Relaxed surfaces of C4Zr4O3Hf2 (P21/m)

Miller indices refer to the conventional cell with roughly a = 5.7 Å, b = 3.3 Å, c = 16.7 Å, beta = 96.6°. A slab's termination, or an adsorbate's site, needn't be the most stable one. Unless it was free, the lattice is the bulk crystal's, which may come from another functional.

A (001) slab (8 C, 4 Hf, 6 O and 8 Zr atoms), relaxed in PBEsol:
26
Lattice="3.3072 0 0 0 5.7214 0 0 0 30.1598" pbc="T T F"
O 0.827 1.451 7.467
O 2.48 4.283 7.478
Hf 2.48 0.479 8.384
Hf 0.827 3.345 8.373
C 2.48 2.376 9.749
C 0.827 5.269 9.729
Zr 0.827 1.472 11.041
Zr 2.48 4.268 11.077
O 2.48 0.479 12.392
C 0.827 3.341 12.398
Zr 2.48 2.408 13.754
Zr 0.827 5.205 13.798
C 0.827 1.412 15.096
C 2.48 4.309 15.064
Zr 2.48 0.516 16.362
Zr 0.827 3.313 16.406
C 2.48 2.38 17.762
O 0.827 5.242 17.768
Zr 0.827 1.454 19.083
Zr 2.48 4.25 19.119
C 2.48 0.453 20.431
C 0.827 3.346 20.41
Hf 2.48 2.377 21.786
Hf 0.827 5.243 21.775
O 0.827 1.438 22.681
O 2.48 4.271 22.693
